Relaxed structures: amorphous Ge23.5Sb8Se68.5

A learned potential made each cell by melting and quenching, and set its density. DFT then relaxed only the atoms.

A cell of the glass (Ge19Sb6Se55), relaxed in r2SCAN-D3:
80
Lattice="13.6998 0 0 0 13.6998 0 0 0 13.6998" pbc="T T T"
Ge 5.023 9.422 0.167
Se 10.861 7.44 0.493
Se 6.964 8.169 0.808
Se 9.62 11.13 0.838
Se 13.5 10.16 0.991
Ge 4.742 1.169 1.154
Ge 11.245 9.538 1.495
Se 3.364 8.826 1.773
Se 4.014 12.784 1.811
Se 0.621 1.692 1.973
Se 8.335 0.255 2.144
Se 13.28 12.137 2.24
Se 11.968 4.948 2.449
Se 8.423 4.177 2.727
Se 2.089 5.179 2.75
Ge 0.199 3.787 3.05
Se 5.109 2.503 3.127
Ge 7.412 2.132 3.307
Se 4.801 7.663 3.313
Se 11.136 9.282 3.841
Sb 10.567 3.336 3.931
Ge 12.363 11.249 4.265
Ge 9.051 13.3 4.301
Ge 2.17 5.795 5.031
Se 11.331 13.283 5.035
Se 8.103 11.295 5.05
Se 13.6 2.736 5.175
Se 3.496 7.755 5.226
Se 2.312 0.003 5.472
Se 8.192 1.477 5.492
Se 6.592 5.257 5.691
Se 0.282 10.227 5.672
Se 0.159 6.643 5.914
Se 4.553 13.239 5.947
Se 10.365 4.865 6.022
Se 2.86 3.753 6.167
Se 6.706 8.927 6.573
Ge 1.231 12.042 6.825
Sb 12.767 4.513 6.913
Ge 4.842 4.434 7.151
Sb 8.829 11.9 7.47
Se 10.756 10.206 7.749
Sb 6.942 6.701 7.751
Se 13.302 13.369 7.906
Se 6.187 2.76 8.111
Ge 4.015 13.081 8.263
Se 6.858 10.396 8.364
Se 2.727 11.087 8.39
Se 4.681 6.208 8.781
Se 2.754 1.254 9.079
Ge 12.032 11.712 9.086
Se 8.8 6.254 9.412
Se 1.9 4.622 9.663
Sb 1.492 7.249 9.843
Se 5.826 13.228 9.776
Ge 4.926 1.757 9.873
Se 12.291 2.607 9.929
Se 8.566 2.253 10.356
Se 12.701 6.653 10.375
Se 10.584 13.018 10.415
Se 13.331 10.578 10.675
Ge 13.518 4.456 10.751
Ge 8.133 4.511 10.984
Ge 10.583 2.649 11.577
Se 4.302 8.75 11.669
Se 7.03 10.701 11.679
Ge 5.279 2.697 12.145
Se 6.094 4.94 12.052
Se 0.636 0.218 12.184
Se 10.072 8.338 12.165
Se 10.071 4.84 12.308
Se 2.243 7.634 12.28
Sb 12.237 12.309 12.379
Se 13.653 4.227 13.09
Ge 8.342 9.585 13.194
Se 6.651 1.195 13.361
Ge 13.383 1.898 13.507
Se 3.351 2.604 13.487
Se 11.014 1.389 13.559
Se 5.519 11.734 13.649

A cell of the glass (Ge19Sb6Se55), relaxed in r2SCAN-D3:
80
Lattice="13.6998 0 0 0 13.6998 0 0 0 13.6998" pbc="T T T"
Sb 1.603 3.431 0.147
Sb 0.863 9.455 0.14
Se 6.716 8.876 0.792
Ge 3.694 11.14 0.844
Se 3.308 8.806 0.866
Se 1.463 11.88 0.904
Se 3.139 1.065 1.027
Se 10.824 6.764 1.137
Sb 9.332 9.634 1.307
Se 9.023 12.301 1.37
Se 13.158 3.706 1.681
Se 9.155 5.266 1.949
Se 3.037 4.429 2.221
Se 12.053 9.992 2.382
Se 5.159 11.864 2.563
Se 0.688 7.293 2.863
Ge 6.018 9.656 2.857
Ge 12.053 7.789 3.005
Ge 3.044 2.08 3.062
Ge 0.796 4.968 3.117
Se 9.958 1.259 3.306
Se 4.558 8.274 4.168
Se 5.049 1.881 4.329
Se 1.121 1.808 4.443
Se 7.826 9.76 4.428
Se 9.873 12.944 4.628
Se 10.194 2.739 5.081
Se 11.138 7.147 5.054
Se 0.264 10.261 5.102
Se 2.76 12.341 5.067
Se 0.989 4.051 5.275
Ge 6.48 8.127 5.52
Se 7.267 5.866 5.668
Ge 4.217 0.306 5.864
Se 8.031 2.423 5.978
Ge 8.468 0.108 6.328
Se 1.12 6.934 6.353
Se 10.411 10.443 6.544
Se 6.232 12.627 6.485
Sb 12.602 8.669 6.627
Se 12.95 13.608 6.81
Sb 1.119 11.774 7.041
Ge 11.313 12.18 7.775
Ge 7.458 6.45 7.948
Se 6.426 8.572 7.866
Se 3.757 1.248 7.971
Se 0.842 3.757 8.437
Ge 1.01 6.136 8.519
Se 9.763 6.817 8.507
Se 9.327 13.363 8.465
Se 4.078 11.048 8.983
Sb 5.446 13.219 8.976
Se 6.271 4.77 9.163
Se 3.105 6.829 9.332
Se 9.295 3.069 9.511
Se 12.21 11.096 9.719
Se 12.97 7.184 9.834
Se 12.302 1.258 10.041
Ge 10.118 5.176 10.137
Se 1.306 3 10.586
Se 1.693 13.419 10.902
Ge 13.076 12.916 10.989
Se 3.579 3.447 11.122
Se 12.242 5.381 11.148
Ge 2.933 11.392 11.083
Ge 10.319 1.747 11.196
Se 1.5 9.579 11.256
Ge 3.173 5.814 11.448
Ge 6.589 5.254 11.471
Se 8.744 0.111 11.787
Se 8.776 6.226 11.983
Se 9.878 9.916 12.429
Se 5.111 6.768 12.452
Se 4.774 11.786 12.508
Se 6.872 3.289 12.844
Se 1.411 6.074 12.941
Ge 10.046 12.198 12.998
Se 10.895 3.084 13.087
Se 12.322 12.866 13.238
Ge 8.912 4.294 13.506

A cell of the glass (Ge19Sb6Se55), relaxed in r2SCAN-D3:
80
Lattice="13.6998 0 0 0 13.6998 0 0 0 13.6998" pbc="T T T"
Ge 9.43 7.99 0.242
Se 13.563 2.955 0.522
Se 5.761 2.309 0.564
Se 2.44 13.535 0.757
Se 10.931 6.363 0.937
Ge 11.124 11.497 1.047
Ge 8.631 0.35 1.096
Sb 3.208 2.328 1.139
Ge 12.24 1.132 1.26
Se 13.37 8.78 1.28
Se 10.121 2.203 1.364
Se 3.423 9.215 1.535
Se 7.774 8.636 1.898
Se 4.847 5.693 2.035
Se 6.587 0.803 2.188
Se 1.363 5.668 2.193
Se 12.888 10.748 2.449
Se 9.351 12.238 2.432
Ge 3.122 7.179 2.732
Se 8.19 4.635 2.753
Ge 6.881 6.626 2.84
Ge 1.785 13.696 3.015
Se 13.11 0.407 3.373
Se 11.987 4.285 3.452
Ge 10.603 6.574 3.457
Se 3.143 1.775 3.76
Ge 0.082 5.809 4.225
Se 2.283 11.639 4.155
Se 12.643 7.766 4.533
Se 9.771 1.364 4.797
Se 3.072 7.809 4.986
Ge 7.824 4.799 5.099
Se 6.816 6.947 5.208
Ge 11.063 3.225 5.438
Se 5.743 13.317 5.637
Se 6.389 3.07 5.656
Sb 3.478 5.376 5.891
Se 11.793 11.901 5.941
Ge 3.61 12.319 5.998
Se 0.942 4.822 6.163
Se 9.774 4.895 6.513
Se 8.191 10.281 6.484
Ge 11.01 0.348 6.552
Se 12.547 2.137 6.932
Se 4.403 10.336 7.078
Ge 6.392 11.644 7.22
Ge 10.119 11.246 7.495
Se 2.327 13.636 7.515
Se 1.104 9.834 7.878
Sb 7.393 2.795 8.057
Se 3.344 6.059 8.396
Se 9.668 13.405 8.404
Se 7.287 5.305 8.779
Se 10.787 9.501 8.938
Se 4.996 2.438 9.036
Ge 1.755 11.847 8.957
Ge 5.07 4.772 9.368
Se 6.65 12.523 9.4
Ge 13.032 10.012 9.482
Se 5.428 8.716 10.017
Se 13.364 12.304 10.04
Se 10.055 2.699 10.335
Ge 5.311 10.977 10.644
Se 13.202 4.434 10.769
Se 3.077 11.797 10.939
Se 13.43 8.375 11.152
Se 8.183 2.128 11.62
Se 11.06 4.45 11.647
Se 2.724 2.567 11.669
Se 5.044 5.186 11.743
Sb 0.179 2.132 11.809
Se 8.406 7.362 11.923
Se 2.749 4.94 12.113
Se 8.336 13.635 12.449
Sb 6.022 8.336 12.554
Se 6.184 10.952 12.83
Sb 0.735 9.944 12.942
Se 2.871 8.406 13.104
Se 10.275 10.072 13.076
Se 12.101 13.156 13.306

A cell of the glass (Ge19Sb8Se56), relaxed in r2SCAN-D3:
83
Lattice="13.8767 0 0 0 13.8767 0 0 0 13.8767" pbc="T T T"
Sb 10.073 9.746 0.078
Ge 2.323 9.447 0.167
Se 8.736 1.545 0.323
Sb 10.571 5.761 0.358
Se 3.333 7.37 0.683
Se 0.025 9.45 0.682
Se 11.659 12.685 0.673
Ge 9.281 13.102 0.676
Se 3.473 11.272 1.198
Se 12.032 6.757 2.283
Se 13.361 2.017 2.716
Se 6.179 3.887 2.827
Se 8.496 12.383 2.81
Se 2.219 4.578 2.892
Ge 2.61 6.912 2.91
Se 6.392 13.373 2.943
Ge 12.164 12.686 2.989
Se 3.368 1.214 3.22
Se 0.619 12.331 3.247
Se 9.548 4.033 3.574
Se 0.98 8.423 3.718
Ge 1.125 0.693 3.8
Se 11.624 0.958 3.913
Ge 4.343 4.513 3.988
Se 11.234 10.734 3.984
Ge 11.081 5.731 4.19
Se 4.401 6.922 4.504
Sb 6.75 1.163 4.976
Sb 7.936 5.238 5.19
Se 12.865 4.639 5.422
Se 9.76 7.165 5.487
Ge 3.503 1.365 5.618
Se 9.107 0.646 5.895
Ge 1.43 8.285 6.064
Se 7.634 10.98 6.111
Se 1.237 0.963 6.171
Se 4.287 3.529 6.19
Se 11.547 11.384 6.206
Se 5.055 13.726 6.518
Se 2.583 6.276 6.677
Ge 9.445 12.356 6.738
Se 2.785 10.072 6.79
Se 13.105 8.33 7.004
Ge 12.853 5.993 7.316
Se 8.108 3.927 7.531
Se 6.135 7.828 7.482
Se 11.67 2.092 7.974
Ge 7.114 9.951 8.167
Se 1.069 5.748 8.582
Ge 10.13 3.742 8.759
Sb 3.901 8.761 8.777
Se 11.223 5.861 8.991
Se 9.712 12.48 9.088
Se 5.168 4.948 9.2
Se 5.25 10.955 9.241
Se 13.5 12.925 9.28
Ge 11.433 0.204 9.399
Se 8.782 9.213 9.575
Sb 7.381 6.86 9.667
Sb 2.37 3.586 9.78
Se 3.147 13.873 10.151
Se 7.252 0.728 10.686
Ge 0.878 0.357 10.825
Se 0.22 2.62 10.938
Se 0.983 8.315 10.944
Se 9.503 3.857 11.088
Ge 4.852 5.626 11.402
Se 5.659 7.857 11.409
Sb 5.33 2.38 11.457
Se 11.163 0.494 11.711
Se 2.538 9.941 11.717
Ge 9.09 1.627 11.844
Se 11.417 9.817 11.753
Se 2.618 4.979 11.926
Ge 13.129 8.43 12.539
Ge 3.342 13.549 12.545
Se 12.606 6.13 12.651
Se 6.295 4.358 12.827
Se 8.477 11.542 12.931
Se 1.038 13.319 13.037
Se 4.689 11.629 13.102
Se 8.789 7.5 13.531
Se 4.382 1.443 13.671

A cell of the glass (Ge19Sb6Se55), relaxed in r2SCAN-D3:
80
Lattice="13.6998 0 0 0 13.6998 0 0 0 13.6998" pbc="T T T"
Se 10.014 9.465 0.148
Sb 3.184 1.193 0.155
Se 0.062 3.423 0.544
Se 11.178 6.017 0.502
Se 5.517 0.692 1.113
Se 5.464 7.836 1.36
Ge 13.549 1.313 1.487
Sb 5.302 11.862 1.596
Se 1.275 6.76 1.678
Se 4.067 4.024 1.868
Sb 10.872 7.978 2.153
Se 1.91 0.587 2.368
Se 10.5 3.073 2.527
Se 7.588 12.186 2.737
Se 8.481 7.194 2.784
Se 13.266 10.969 2.966
Ge 2.535 5.315 3.082
Se 11.788 1.253 3.164
Se 1.79 10.437 3.354
Se 11.43 4.913 3.736
Ge 1.654 8.059 3.659
Se 6.295 4.589 3.9
Se 10.014 10.974 4.175
Se 1.206 3.84 4.367
Se 3.625 6.962 4.399
Sb 5.249 2.272 4.509
Ge 9.435 6.012 4.563
Se 4.39 12.725 4.832
Se 13.334 7.734 4.877
Se 6.75 9.14 5
Se 12.164 11.347 5.083
Sb 6.974 12.56 5.264
Se 7.414 1.393 5.57
Se 7.837 4.756 5.713
Ge 8.972 9.461 5.773
Se 10.189 7.522 6.284
Ge 2.219 3.807 6.5
Se 3.447 9.434 6.792
Ge 3.441 11.812 6.789
Se 1.17 12.472 6.846
Se 4.339 2.893 6.896
Ge 0.085 6.698 6.947
Se 11.972 5.178 7.194
Ge 5.767 9.138 7.151
Se 0.721 2.289 7.564
Se 2.183 5.897 7.598
Se 6.091 6.922 7.833
Se 8.966 10.3 8.023
Se 13.498 8.479 8.445
Se 6.719 10.889 8.471
Ge 12.852 3.652 8.712
Se 4.099 12.6 8.908
Se 11.131 2.016 8.994
Ge 1.714 12.762 9.157
Se 8.105 4.465 9.642
Ge 5.104 7.162 9.952
Se 3.359 8.769 10.079
Se 4.255 4.95 10.348
Ge 12.824 7.149 10.279
Se 1.2 1.018 10.415
Se 10.472 7.176 10.447
Se 5.9 1.605 10.465
Se 0.518 11.2 10.489
Ge 9.462 2.749 10.562
Se 0.002 4.86 10.611
Ge 6.266 3.887 11.034
Se 8.012 0.923 11.21
Se 6.858 7.796 11.405
Ge 0.848 12.986 12.034
Ge 12.679 2.621 12.14
Se 13.4 8.316 12.235
Se 3.269 8.702 12.427
Se 10.388 3.266 12.646
Ge 11.098 7.756 12.661
Se 2.966 12.47 12.913
Ge 5.566 8.986 12.996
Se 6.451 11.151 13.059
Se 6.717 4.267 13.331
Se 12.692 13.498 13.446
Sb 4.58 5.749 13.675

A cell of the glass (Ge19Sb6Se55), relaxed in r2SCAN-D3:
80
Lattice="13.6998 0 0 0 13.6998 0 0 0 13.6998" pbc="T T T"
Se 8.035 1.372 0.176
Se 12.915 3.498 0.442
Ge 10.323 0.641 0.639
Se 4.137 11.045 0.88
Sb 9.932 7.352 1.1
Se 6.244 8.696 1.489
Se 0.102 8.153 1.624
Se 10.376 4.811 1.826
Se 7.574 6.679 1.884
Se 4.701 1.085 2.008
Sb 2.541 6.32 2.21
Ge 7.045 0.957 2.267
Se 4.799 4.907 2.295
Se 7.581 12.425 2.847
Se 11.066 0.867 2.876
Sb 1.82 10.103 3.14
Se 7.876 2.699 3.645
Se 10.777 10.702 3.56
Se 3.545 8.243 3.665
Se 13.695 4.848 3.771
Ge 9.706 12.818 3.83
Ge 4.196 1.901 4.173
Se 1.872 1.262 4.29
Sb 11.063 4.844 4.323
Se 10.936 7.404 4.346
Se 4.442 4.246 4.509
Se 3.277 11.669 4.902
Se 0.372 9.037 5.131
Ge 0.799 3.183 5.196
Se 7.396 5.977 5.27
Ge 12.276 10.514 5.437
Ge 7.642 1.528 5.663
Se 5.393 0.775 5.919
Se 13.12 12.66 5.882
Se 7.594 8.203 5.969
Se 9.214 13.424 6.063
Ge 9.912 7.901 6.435
Ge 1.661 12.045 6.509
Se 12.646 2.524 6.589
Se 2.264 3.812 7.151
Se 8.688 2.802 7.356
Ge 7.938 5.057 7.406
Se 11.004 9.79 7.351
Se 2.25 0.303 7.807
Se 13.437 6.339 7.879
Sb 2.321 6.405 7.929
Ge 13.681 3.992 8.1
Se 9.981 6.154 8.075
Se 1.581 10.508 8.359
Se 5.674 12.061 8.387
Se 6.177 5.455 8.946
Ge 1.55 12.557 9.529
Se 4.942 2.081 9.56
Se 8.3 9.372 9.941
Se 13.459 3.157 10.24
Se 13.081 13.304 10.183
Ge 5.27 13.541 10.187
Se 2.935 5.583 10.318
Ge 6.478 10.81 10.255
Ge 6.556 3.625 10.517
Se 8.801 3.093 10.741
Se 11.917 11.374 10.719
Se 4.699 9.362 10.916
Se 3.119 12.943 11.375
Ge 0.965 4.837 11.467
Se 6.821 12.663 11.728
Sb 7.331 7.74 11.788
Se 13.221 6.626 11.922
Se 1.255 9.898 11.924
Se 9.697 6.611 12.22
Ge 3.439 10.655 12.488
Se 6.015 4.42 12.633
Se 11.56 2.015 12.832
Ge 8.516 4.161 13.016
Se 12.055 11.202 13.062
Ge 1.07 7.915 13.238
Se 1.439 3.419 13.369
Se 3.222 6.98 13.475
Se 7.71 9.593 13.581
Se 9.977 12.074 13.695
